Crystal record: AlVTa2O8 (I-4)

This crystal was modelled from LuTaO4 (I41/a; itself a constructed crystal) by replacing 50% of the Lu by Y in an ordered pattern, then replacing Lu by Al, then replacing Y by V.

Structure relaxed by r2SCAN in the program VASP. Also run on that structure: the hybrid HSE06 (VASP). Relaxed separately: PBEsol (VASP).

Computing times, on virtual CPUs of a shared AMD EPYC server
Method | k-points | One run
r2SCAN (VASP) | 9×9×9 | not given
PBEsol (VASP) | 9×9×9 | not given
HSE06 (VASP) | 3×3×3 | not given
PBEsol+DMFT (w2dynamics) | 8×8×8 | 13 min on 8 CPUs
One run is the wall time to compute the 12-atom cell from scratch, at fixed geometry with those k-points, plus any analysis of its bands, orbitals and charges, which differs between methods. Semilocal runs correct the energies, forces and stresses of HSE06 (VASP) for a coarse k-mesh, and a single run's time leaves them out. DMFT's k-points and times are for primitive cells, which can have fewer atoms, and one run covers its bands and all the iterations of its loop.

A machine-learned potential finds that this structure, once disturbed, distorts and gains at least 10 meV per atom. The HSE06 k-mesh is coarse, which can put its gap about 0.05 eV off. The spins were started parallel, and another order may lie lower.

The crystal is tetragonal (I-4). Its primitive cell in extended XYZ format, in Å:
12
Lattice="-2.4179 2.4179 5.0655 2.4179 -2.4179 5.0655 2.4179 2.4179 -5.0655" pbc="T T T"
O 1.449 1.18 4.221
O 3.36 1.424 -1.665
O 1.424 1.476 1.665
O 3.598 0.969 0.844
O 0.969 1.238 -0.844
O -0.942 0.994 3.4
O 0.994 0.942 6.731
O -1.18 1.449 5.91
V 0 2.418 2.533
Al 0 0 0
Ta 2.418 0 2.533
Ta 0 0 5.066

At 0 K, the machine-learned potential SevenNet-l3i5 finds it unstable, with imaginary vibration at the zone centre (down to 76i cm⁻¹).

Property | r2SCAN | HSE06 | PBEsol
Band gap (eV) | 1.34 | 3.09 | 0.41
Formation energy (eV/atom) | −3.023 | n/a | −2.781
Spin moment per atom (μB) | 0.17 | 0.17 | 0.17
Volume per atom (Å³) | 9.87 | n/a | 9.77
Harmonic-mean hole mass (m_e) | 4.64 | n/a | n/a

In r2SCAN the valence edge is mainly V d and O p; the conduction edge is mainly Ta d and V d. Dynamical mean-field theory (PBEsol+DMFT in w2dynamics; U = 5.8 eV and J = 0.64 eV on V d; a static U of 8 eV on O p) describes the paramagnet at 600 K. Such results depend on U and J, and a gap is typically 0.6 eV off. The paramagnet is an insulator, whose states are 82% V d just below the gap and 12% just above. It has a gap of about 1.5 eV and unscreened d moments of up to 1.9 μB.